Relaxed structures from a DFT study of Ga on Si's site in SiC (F-43m)

They can include metastable forms and reference structures, such as a clean host or a free molecule. Learned potentials proposed many of the starting structures, and made any amorphous part.

A periodic cell (C128GaSi127, charge -1), relaxed in DD-r2SCAN (15.3% exact exchange):
256
Lattice="-8.6887 8.6887 8.6887 8.6887 -8.6887 8.6887 8.6887 8.6887 -8.6887" pbc="T T T"
C 7.602 7.604 -7.601
Si 8.69 6.517 -6.515
Si 6.515 8.689 -6.516
C 7.602 5.431 -5.43
C 7.602 9.774 -5.431
Si 8.686 4.342 -4.343
Si 13.029 4.344 -4.341
Si 6.515 6.519 -4.346
Si 10.859 6.514 -4.341
Si 6.516 10.859 -4.346
C 7.601 3.258 -3.258
C 11.943 3.255 -3.255
C 5.429 5.436 -3.263
C 9.77 5.428 -3.255
C 3.257 7.603 -3.258
C 7.602 7.603 -3.258
C 5.429 9.774 -3.258
C 3.261 11.949 -3.255
Si 4.34 2.175 -2.172
Si 8.684 2.169 -2.167
Si 13.031 2.171 -2.169
Si 6.513 4.349 -2.176
Si 10.857 4.342 -2.169
Si 4.342 6.518 -2.174
Si 8.686 6.515 -2.17
Si 2.175 8.691 -2.167
Si 6.515 8.689 -2.172
Si 4.344 10.862 -2.17
Si 2.173 13.036 -2.169
C 7.601 1.086 -1.084
C 11.946 1.086 -1.085
C 5.428 3.273 -1.101
C 9.772 3.257 -1.084
C 14.118 3.253 -1.08
C 3.254 5.434 -1.088
C 7.601 5.431 -1.085
C 11.943 5.428 -1.082
C 1.085 7.603 -1.085
C 5.429 7.602 -1.085
C 9.768 7.603 -1.081
C 3.262 9.775 -1.08
C 1.087 11.949 -1.082
Si 0.001 0.001 0.001
Si 4.341 0.016 -0.002
Si 13.03 -0.001 0.001
Si 2.17 2.175 -0.003
Si 6.499 2.175 -0.002
Si 10.855 2.169 0.004
Si 15.204 2.17 0.003
Si 4.34 4.345 -0.002
Si 8.684 4.339 0.004
Si 13.031 4.342 0.002
Si 2.169 6.518 -0.001
Si 6.515 6.514 0.001
Si 10.858 6.515 0.002
Si 4.345 8.689 0.003
Si 8.685 8.688 0.003
Si 2.173 10.862 0.002
Si 0 13.035 0.002
C 5.365 1.15 1.022
C 3.258 -1.086 1.087
C 11.945 -1.087 1.086
C 1.085 1.087 1.086
C 9.772 1.086 1.087
C 14.118 1.085 1.088
C -1.087 3.258 1.087
C 3.242 3.273 1.085
C 7.601 3.257 1.087
C 11.946 3.258 1.087
C 1.08 5.436 1.087
C 5.429 5.43 1.086
C 9.773 5.431 1.087
C 3.257 7.602 1.087
C 7.6 7.602 1.088
C 1.085 9.774 1.086
C 5.43 9.775 1.088
C -1.088 11.947 1.086
C 3.257 11.947 1.087
C 1.085 14.119 1.087
Si 4.341 -2.175 2.189
Si 13.03 -2.172 2.172
Si 2.178 0 2.173
Ga 6.515 0 2.173
Si 10.853 0 2.173
Si 0.001 2.172 2.172
Si 4.341 2.175 2.156
Si 8.69 2.175 2.189
Si 13.03 2.172 2.173
Si -2.173 4.344 2.173
Si 2.167 4.349 2.17
Si 6.515 4.338 2.173
Si 10.864 4.349 2.175
Si -0.003 6.519 2.172
Si 4.344 6.514 2.172
Si 8.687 6.514 2.173
Si -2.173 8.689 2.173
Si 2.171 8.689 2.173
Si 6.515 8.689 2.173
Si -0.003 10.859 2.173
Si 4.344 10.863 2.173
Si -2.173 13.033 2.173
Si 2.167 13.029 2.175
C 7.601 -3.257 3.258
C 11.946 -3.258 3.258
C 5.365 -1.15 3.323
C 1.085 -1.087 3.259
C 9.772 -1.086 3.258
C 14.117 -1.085 3.257
C 3.258 1.086 3.258
C 11.945 1.087 3.259
C 7.666 1.15 3.323
C -3.26 3.258 3.258
C 1.085 3.258 3.258
C 5.429 3.257 3.258
C 9.789 3.273 3.26
C -1.088 5.431 3.259
C 3.257 5.431 3.258
C 7.602 5.43 3.259
C -3.258 7.604 3.259
C 1.085 7.603 3.259
C 5.43 7.602 3.258
C -1.089 9.773 3.259
C 3.257 9.775 3.258
C 7.6 9.775 3.257
C -3.259 11.947 3.259
C 1.08 11.942 3.259
C 3.242 14.104 3.26
Si 8.684 -4.339 4.341
Si 13.031 -4.342 4.344
Si 6.499 -2.175 4.347
Si 10.855 -2.169 4.341
Si 0.001 -0.001 4.344
Si 4.341 -0.016 4.347
Si 8.69 0.016 4.347
Si 13.03 0.001 4.344
Si 2.176 2.169 4.341
Si 6.532 2.175 4.347
Si 10.86 2.175 4.348
Si -4.344 4.346 4.346
Si 0 4.342 4.344
Si 4.347 4.339 4.341
Si 8.69 4.345 4.348
Si -2.173 6.517 4.347
Si 2.173 6.515 4.344
Si 6.516 6.514 4.344
Si -4.345 8.689 4.347
Si -0.002 8.688 4.347
Si 4.345 8.688 4.343
Si 8.685 8.689 4.343
Si -2.174 10.86 4.347
Si 2.169 10.86 4.346
C 7.601 -5.431 5.431
C 11.943 -5.428 5.427
C 5.428 -3.273 5.446
C 9.772 -3.257 5.43
C 3.242 -1.087 5.446
C 7.601 -1.086 5.43
C 1.085 1.086 5.431
C 5.43 1.086 5.43
C 9.789 1.088 5.446
C -1.087 3.253 5.426
C 3.258 3.257 5.43
C 7.603 3.273 5.446
C -3.259 5.43 5.431
C 1.087 5.428 5.427
C 5.43 5.431 5.431
C 9.776 5.434 5.433
C -5.432 7.603 5.431
C -1.087 7.602 5.431
C 3.262 7.603 5.426
C 7.601 7.602 5.431
C -3.26 9.775 5.431
C 1.085 9.774 5.431
C 5.43 9.775 5.431
Si 8.686 -6.515 6.515
Si 6.513 -4.349 6.521
Si 10.857 -4.342 6.514
Si 4.34 -2.175 6.517
Si 8.684 -2.169 6.512
Si 2.167 -0.002 6.521
Si 6.515 0 6.51
Si 0 2.171 6.515
Si 4.347 2.169 6.512
Si 8.69 2.175 6.517
Si -2.171 4.34 6.513
Si 2.174 4.342 6.514
Si 6.518 4.349 6.521
Si -4.342 6.52 6.522
Si 0.002 6.513 6.517
Si 4.344 6.515 6.515
Si 8.689 6.518 6.519
Si -2.173 8.689 6.524
Si 2.175 8.686 6.513
Si 6.515 8.689 6.517
C 7.602 -7.603 7.603
C 9.77 -5.428 7.601
C 7.601 -3.258 7.603
C 5.429 -1.087 7.603
C -1.088 1.086 7.603
C 3.257 1.086 7.603
C 7.602 1.087 7.603
C -3.259 3.258 7.603
C 1.087 3.255 7.601
C 5.43 3.258 7.603
C -5.43 5.432 7.604
C -1.086 5.415 7.588
C 3.261 5.428 7.601
C 7.601 5.436 7.608
C -7.604 7.603 7.603
C -3.259 7.603 7.604
C 1.1 7.601 7.588
C 5.429 7.603 7.603
C -5.447 9.776 7.588
Si 8.686 -4.342 8.688
Si 6.515 -2.172 8.687
Si 4.344 -0.001 8.687
Si 8.687 0.001 8.687
Si -2.173 2.174 8.69
Si 2.173 2.171 8.688
Si 6.516 2.172 8.687
Si -4.342 4.349 8.693
Si 0.002 4.344 8.686
Si 4.344 4.342 8.688
Si -6.513 6.52 8.693
Si -2.157 6.514 8.687
Si 2.171 6.513 8.686
Si 6.516 6.519 8.691
Si 0.001 8.672 8.687
C -1.023 7.538 9.711
C 5.43 -3.258 9.775
C 3.257 -1.086 9.775
C 7.6 -1.085 9.775
C 1.085 1.086 9.776
C 5.43 1.085 9.775
C -1.087 3.259 9.775
C 3.262 3.253 9.775
C -3.259 5.432 9.776
C 1.1 5.415 9.774
C 5.429 5.431 9.776
Si 0.001 6.514 10.845
Si 4.345 -2.17 10.862
Si 2.171 0 10.861
Si -0.002 2.174 10.861
Si 4.345 2.17 10.861
Si 2.175 4.34 10.859
Si -2.173 4.351 10.861
C 3.262 -3.253 11.947
C 1.085 -1.086 11.947
C 3.257 1.086 11.948
C -3.26 3.259 11.948
C 1.085 3.258 11.947
Si 2.173 -2.171 13.035
Si -2.174 2.175 13.033
Si 2.169 2.173 13.032
C 1.08 1.086 14.115
Si 2.167 0.003 15.201

A periodic cell (C128GaSi127, net moment 1 μB), relaxed in r2SCAN:
256
Lattice="-8.7134 8.7134 8.7134 8.7134 -8.7134 8.7134 8.7134 8.7134 -8.7134" pbc="T T T"
C 7.624 7.626 -7.624
Si 8.712 6.535 -6.535
Si 6.534 8.713 -6.533
C 7.623 5.446 -5.446
Si 4.356 4.358 -4.355
Si 6.531 6.536 -4.356
C 3.269 3.269 -3.264
C 7.623 3.267 -3.267
C 5.445 5.446 -3.267
C 9.805 5.432 -3.281
C 7.62 7.625 -3.27
C 5.429 9.804 -3.284
Si 4.357 2.178 -2.177
Si 8.712 2.178 -2.178
Si 13.07 2.176 -2.176
Si 2.178 4.358 -2.177
Si 6.531 4.357 -2.177
Si 10.89 4.354 -2.177
Si 4.356 6.537 -2.177
Si 8.705 6.529 -2.184
Si 2.178 8.713 -2.178
Si 6.522 8.727 -2.186
Si 4.353 10.893 -2.182
C 3.266 1.088 -1.089
C 7.624 1.089 -1.087
C 11.98 1.089 -1.089
C 1.088 3.267 -1.089
C 5.444 3.266 -1.088
C 9.801 3.267 -1.089
C 3.265 5.445 -1.089
C 7.62 5.443 -1.088
C 1.088 7.625 -1.088
C 5.445 7.624 -1.089
C 3.266 9.803 -1.089
C 1.088 11.981 -1.088
Si -0.001 0 0.001
Si 4.356 0 0
Si 8.712 0.001 0
Si 13.069 -0.001 0.001
Si 2.175 2.176 0
Si 6.534 2.18 0.001
Si 10.89 2.178 0.001
Si 0 4.356 0.001
Si 4.349 4.351 0.002
Si 8.711 4.359 0.002
Si 2.178 6.535 0.001
Si 6.522 6.527 0.014
Si 4.357 8.712 -0.001
Si 2.177 10.891 -0.001
C 3.266 -1.089 1.09
C 7.624 -1.09 1.089
C 11.979 -1.089 1.089
C 1.087 1.088 1.09
C 5.445 1.089 1.089
C 9.8 1.089 1.088
C 14.158 1.089 1.09
C -1.09 3.267 1.09
C 3.261 3.262 1.089
C 7.622 3.268 1.09
C 11.98 3.267 1.09
C 1.088 5.446 1.089
C 5.429 5.429 1.091
C 9.801 5.443 1.092
C 3.266 7.624 1.09
C 7.567 7.551 1.146
C 1.089 9.802 1.089
C 5.449 9.799 1.087
C -1.091 11.981 1.089
C 3.267 11.98 1.089
C 1.088 14.159 1.09
Si 4.357 -2.177 2.177
Si 8.714 -2.178 2.178
Si 13.07 -2.177 2.178
Si 2.177 0.001 2.179
Si 6.536 0.002 2.176
Si 10.889 0 2.176
Si -0.001 2.178 2.18
Si 4.354 2.179 2.178
Si 8.712 2.18 2.179
Si 13.068 2.178 2.179
Si -2.179 4.358 2.179
Si 2.176 4.355 2.178
Si 6.531 4.355 2.182
Si 10.889 4.357 2.181
Si -0.001 6.537 2.176
Si 4.353 6.531 2.18
Si 8.699 6.527 2.191
Si 2.177 8.712 2.178
Si 6.529 8.701 2.184
Si -0.004 10.889 2.176
Si 4.357 10.889 2.176
Si 2.176 13.069 2.177
C 7.624 -3.268 3.267
C 11.982 -3.264 3.27
C 1.088 -1.089 3.268
C 5.448 -1.09 3.264
C 9.801 -1.089 3.268
C 14.157 -1.089 3.267
C -1.091 1.09 3.268
C 3.266 1.09 3.267
C 7.623 1.089 3.268
C 11.974 1.089 3.263
C 1.087 3.269 3.267
C 5.442 3.264 3.27
C 9.801 3.266 3.269
C 3.263 5.444 3.27
C 7.622 5.43 3.284
C -1.09 5.451 3.263
C -3.267 7.625 3.269
C 1.088 7.625 3.268
C 5.434 7.62 3.279
C -1.09 9.802 3.268
C 3.267 9.802 3.267
C -3.265 11.983 3.27
C 1.089 11.977 3.264
Si 4.356 -4.357 4.357
Si 8.714 -4.353 4.361
Si 2.176 -2.177 4.355
Si 6.536 -2.177 4.356
Si 10.891 -2.177 4.358
Si -0.002 0.001 4.359
Si 4.361 0.006 4.351
Si 8.713 0 4.357
Si 13.062 0.001 4.351
Si -2.183 2.181 4.356
Si 2.176 2.181 4.357
Si 6.535 2.179 4.359
Si 10.889 2.178 4.356
Si -0.002 4.363 4.351
Si 4.354 4.356 4.359
Si 8.711 4.351 4.364
Si -2.179 6.536 4.356
Si 2.176 6.535 4.358
Si 6.532 6.531 4.36
Si -4.352 8.715 4.364
Si -0.002 8.713 4.357
Si 4.352 8.712 4.361
Si -2.18 10.891 4.359
Si 2.176 10.89 4.356
Si -0.007 13.064 4.351
C 7.624 -5.447 5.446
C 5.448 -3.27 5.444
C 9.802 -3.264 5.449
C 3.28 -1.093 5.433
C 7.623 -1.089 5.446
C 11.979 -1.089 5.446
C 1.088 1.092 5.444
C 5.446 1.09 5.447
C 9.801 1.089 5.447
C -1.092 3.283 5.43
C 3.266 3.267 5.447
C 11.976 3.269 5.444
C -3.271 5.449 5.444
C 1.088 5.447 5.446
C 5.443 5.444 5.45
C 9.801 5.445 5.447
C -5.447 7.624 5.447
C -1.09 7.624 5.447
C 3.263 7.624 5.45
C 7.623 7.624 5.446
C 1.088 9.802 5.446
C 5.446 9.802 5.446
C 3.269 11.978 5.444
C 7.624 3.262 5.452
C -3.264 9.802 5.452
Si 8.714 -6.536 6.535
Si 6.536 -4.358 6.537
Si 4.358 -2.177 6.536
Si 8.712 -2.177 6.537
Si 2.183 0.007 6.53
Si 6.534 0.001 6.536
Si -0.014 2.19 6.528
Si 4.356 2.181 6.537
Si 8.712 2.176 6.538
Si -2.181 4.36 6.531
Si 2.176 4.356 6.537
Si 6.534 4.355 6.537
Si 10.889 4.358 6.535
Si -4.359 6.536 6.535
Si -0.001 6.534 6.535
Si 4.355 6.535 6.537
Si 8.712 6.535 6.535
Si -6.536 8.713 6.535
Si -2.177 8.713 6.538
Si 2.176 8.713 6.537
Si 6.535 8.712 6.536
C 1.167 -1.168 7.545
C 7.624 -7.625 7.624
C 5.448 -5.449 7.624
C 3.28 -3.281 7.621
C 7.623 -3.268 7.625
C 5.445 -1.089 7.625
C -1.147 1.145 7.551
C 3.269 1.092 7.625
C 7.623 1.088 7.626
C -3.279 3.278 7.62
C 1.089 3.267 7.624
C 5.446 3.269 7.625
C -5.45 5.449 7.624
C -1.091 5.446 7.624
C 3.267 5.447 7.625
C 7.624 5.446 7.625
C -3.268 7.624 7.625
C 1.087 7.624 7.625
C 5.445 7.625 7.625
Si 6.536 -6.538 8.716
Si 4.361 -4.362 8.72
Si 2.183 -2.184 8.722
Si 6.534 -2.178 8.714
Ga -0.021 0.02 8.734
Si 4.353 0.001 8.715
Si 8.711 0 8.714
Si -2.184 2.183 8.702
Si 2.185 2.19 8.727
Si 6.533 2.178 8.714
Si -4.362 4.361 8.713
Si 0.001 4.355 8.712
Si 4.362 4.363 8.715
Si 8.712 4.356 8.713
Si -6.538 6.537 8.714
Si -2.179 6.535 8.712
Si 2.177 6.534 8.714
Si 6.536 6.537 8.714
C 5.446 -3.267 9.804
C 3.269 -1.089 9.806
C 7.623 -1.088 9.802
C 5.445 1.09 9.804
C -1.087 3.263 9.8
C 3.283 3.284 9.804
C -3.268 5.445 9.802
C 1.089 5.446 9.803
C 5.45 5.451 9.803
C 1.162 1.145 9.859
Si 4.356 -2.177 10.895
Si 2.185 0.013 10.904
Si 6.533 0 10.892
Si 0.011 2.183 10.897
Si 4.357 2.182 10.895
Si -2.177 4.355 10.89
Si 2.182 4.36 10.894
Si 6.533 4.358 10.891
C 5.442 -5.444 11.978
C 3.266 -3.267 11.981
C 1.089 -1.09 11.981
C -1.087 1.086 11.977
C 3.283 1.091 11.997
C -3.266 3.265 11.979
C 1.092 3.278 11.992
C -5.445 5.443 11.978
Si 4.354 -4.355 13.07
Si 2.176 -2.177 13.07
Si 0.001 -0.002 13.069
Si -2.177 2.176 13.069
Si 2.182 2.18 13.074
C 1.089 1.089 14.16
C 1.087 -1.088 16.338

A periodic cell (C128GaSi127, charge -1), relaxed in r2SCAN:
256
Lattice="-8.7134 8.7134 8.7134 8.7134 -8.7134 8.7134 8.7134 8.7134 -8.7134" pbc="T T T"
C 7.623 7.625 -7.622
Si 8.714 6.536 -6.534
Si 6.534 8.713 -6.535
C 7.623 5.446 -5.445
C 7.623 9.801 -5.447
C 5.444 11.981 -5.446
Si 8.711 4.354 -4.355
Si 13.066 4.356 -4.353
Si 6.533 6.537 -4.358
Si 10.89 6.532 -4.353
Si 6.534 10.889 -4.358
C 7.622 3.267 -3.267
C 11.977 3.264 -3.264
C 9.798 5.443 -3.264
C 5.445 5.451 -3.272
C 3.267 7.625 -3.267
C 7.623 7.624 -3.267
C 5.444 9.802 -3.267
C 3.27 11.983 -3.264
Si 4.353 2.182 -2.178
Si 8.708 2.175 -2.173
Si 13.068 2.177 -2.176
Si 6.531 4.361 -2.182
Si 10.888 4.354 -2.175
Si 4.354 6.536 -2.18
Si 8.711 6.534 -2.176
Si 2.182 8.716 -2.173
Si 6.534 8.713 -2.178
Si 4.357 10.893 -2.175
Si 2.18 13.073 -2.175
C 7.623 1.089 -1.087
C 11.98 1.089 -1.089
C 5.443 3.283 -1.104
C 9.8 3.266 -1.088
C 14.158 3.262 -1.084
C 3.264 5.45 -1.091
C 7.622 5.446 -1.089
C 11.977 5.443 -1.085
C 1.088 7.625 -1.089
C 5.445 7.624 -1.088
C 9.796 7.624 -1.083
C 3.271 9.802 -1.083
C 1.09 11.984 -1.085
Si 0.001 0.001 0.001
Si 4.353 0.016 -0.002
Si 13.067 -0.001 0.001
Si 2.177 2.181 -0.003
Si 6.517 2.181 -0.002
Si 10.886 2.175 0.004
Si 15.247 2.176 0.003
Si 4.353 4.357 -0.003
Si 8.708 4.352 0.004
Si 13.067 4.354 0.002
Si 2.175 6.536 -0.001
Si 6.533 6.533 0.001
Si 10.888 6.534 0.002
Si 4.358 8.714 0.003
Si 8.71 8.713 0.003
Si 2.179 10.893 0.002
Si 0 13.072 0.002
C 5.38 1.154 1.025
C 3.268 -1.089 1.09
C 11.979 -1.09 1.089
C 1.089 1.09 1.089
C 9.8 1.089 1.09
C 14.158 1.088 1.091
C -1.09 3.267 1.09
C 3.252 3.283 1.088
C 7.623 3.266 1.09
C 11.98 3.267 1.09
C 5.444 5.445 1.089
C 9.801 5.446 1.09
C 1.083 5.451 1.09
C 3.267 7.624 1.09
C 7.622 7.624 1.091
C 1.088 9.802 1.09
C 5.446 9.803 1.091
C -1.091 11.981 1.09
C 3.266 11.981 1.09
C 1.088 14.16 1.09
Si 4.353 -2.181 2.195
Si 13.067 -2.178 2.178
Si 2.184 0 2.179
Ga 6.534 0 2.179
Si 10.884 0 2.179
Si 0.001 2.178 2.178
Si 4.353 2.181 2.162
Si 8.715 2.181 2.195
Si 13.067 2.178 2.179
Si -2.18 4.357 2.179
Si 2.173 4.361 2.176
Si 6.534 4.35 2.179
Si 10.895 4.361 2.181
Si -0.003 6.537 2.179
Si 4.356 6.533 2.178
Si 8.712 6.533 2.179
Si -2.18 8.714 2.179
Si 2.177 8.713 2.179
Si 6.534 8.713 2.179
Si -0.003 10.89 2.179
Si 4.356 10.894 2.18
Si -2.18 13.07 2.179
Si 2.173 13.066 2.182
C 7.623 -3.266 3.268
C 11.98 -3.267 3.268
C 5.38 -1.154 3.332
C 1.088 -1.09 3.269
C 9.8 -1.089 3.268
C 14.158 -1.088 3.267
C 3.268 1.089 3.268
C 11.979 1.09 3.269
C 7.687 1.154 3.332
C 1.088 3.268 3.267
C 5.445 3.266 3.268
C 9.817 3.283 3.27
C -1.091 5.446 3.268
C 3.267 5.446 3.267
C 7.624 5.445 3.268
C -3.267 7.626 3.269
C 1.088 7.625 3.268
C 5.446 7.624 3.267
C -1.092 9.801 3.269
C 3.266 9.803 3.268
C 7.622 9.803 3.267
C -3.268 11.981 3.268
C 1.083 11.976 3.268
C 3.251 14.144 3.27
Si 8.708 -4.352 4.354
Si 13.068 -4.355 4.356
Si 6.517 -2.181 4.36
Si 10.886 -2.175 4.354
Si 0.001 -0.001 4.357
Si 4.353 -0.017 4.36
Si 8.715 0.016 4.36
Si 13.067 0.001 4.357
Si 2.182 2.175 4.354
Si 6.55 2.181 4.36
Si 10.891 2.181 4.36
Si -4.357 4.359 4.358
Si 0 4.355 4.356
Si 4.359 4.352 4.353
Si 8.716 4.357 4.36
Si -2.179 6.536 4.36
Si 2.179 6.534 4.356
Si 6.535 6.533 4.356
Si -4.357 8.714 4.359
Si -0.002 8.713 4.36
Si 4.358 8.713 4.355
Si 8.71 8.714 4.355
Si -2.18 10.891 4.36
Si 2.175 10.891 4.359
C 7.622 -5.446 5.446
C 11.977 -5.443 5.443
C 9.8 -3.266 5.445
C 7.623 -1.089 5.445
C 1.088 1.088 5.446
C 5.445 1.089 5.445
C -1.091 3.262 5.441
C 3.268 3.266 5.445
C -3.268 5.446 5.446
C 1.09 5.444 5.443
C 5.446 5.446 5.446
C 9.804 5.45 5.449
C -5.447 7.625 5.446
C -1.09 7.624 5.447
C 3.271 7.625 5.441
C 7.623 7.624 5.446
C -3.269 9.803 5.447
C 1.088 9.802 5.446
C 5.445 9.803 5.446
C 5.443 -3.283 5.461
C 3.251 -1.091 5.462
C 9.817 1.091 5.462
C 7.625 3.283 5.461
Si 8.711 -6.534 6.533
Si 6.531 -4.361 6.54
Si 10.888 -4.354 6.533
Si 4.352 -2.182 6.536
Si 8.709 -2.175 6.53
Si 2.173 -0.003 6.54
Si 6.534 0 6.529
Si 0 2.177 6.534
Si 4.359 2.175 6.531
Si 8.715 2.182 6.536
Si -2.177 4.352 6.531
Si 2.18 4.354 6.533
Si 6.537 4.361 6.54
Si -4.354 6.539 6.541
Si 0.002 6.532 6.535
Si 4.357 6.534 6.533
Si 8.714 6.536 6.538
Si -2.18 8.714 6.542
Si 2.182 8.711 6.531
Si 6.534 8.713 6.535
C 7.623 -7.625 7.625
C 9.798 -5.443 7.622
C 7.622 -3.268 7.625
C 5.444 -1.09 7.624
C -1.091 1.089 7.625
C 3.266 1.089 7.625
C 7.624 1.09 7.624
C -3.268 3.267 7.625
C 1.09 3.264 7.622
C 5.445 3.267 7.625
C -5.446 5.447 7.626
C -1.089 5.431 7.61
C 3.27 5.443 7.622
C 7.623 5.451 7.63
C -7.625 7.625 7.625
C -3.268 7.625 7.626
C 1.103 7.623 7.61
C 5.445 7.625 7.625
C -5.462 9.804 7.609
Si 8.711 -4.355 8.713
Si 6.533 -2.178 8.712
Si 4.356 -0.001 8.712
Si 8.712 0.001 8.712
Si -2.179 2.18 8.715
Si 2.179 2.177 8.713
Si 6.535 2.178 8.712
Si -4.354 4.362 8.718
Si 0.002 4.356 8.711
Si 4.357 4.354 8.713
Si -6.531 6.539 8.718
Si -2.163 6.533 8.711
Si 2.178 6.532 8.711
Si 6.534 6.537 8.716
Si 0.001 8.697 8.711
C -1.026 7.56 9.739
C 5.445 -3.267 9.803
C 3.266 -1.089 9.803
C 7.622 -1.088 9.803
C 1.088 1.089 9.803
C 5.446 1.088 9.803
C -1.09 3.268 9.803
C 3.271 3.262 9.803
C -3.268 5.447 9.804
C 1.103 5.431 9.802
C 5.445 5.446 9.804
Si 4.358 -2.176 10.893
Si 2.177 0 10.892
Si -0.002 2.18 10.892
Si 4.358 2.176 10.892
Si -2.179 4.363 10.892
Si 2.182 4.352 10.89
Si 0.001 6.533 10.876
C 3.271 -3.262 11.981
C 1.088 -1.089 11.981
C 3.266 1.089 11.982
C -3.269 3.268 11.982
C 1.088 3.267 11.981
Si 2.179 -2.177 13.072
Si -2.18 2.181 13.07
Si 2.175 2.18 13.069
C 1.083 1.089 14.154
Si 2.173 0.003 15.244
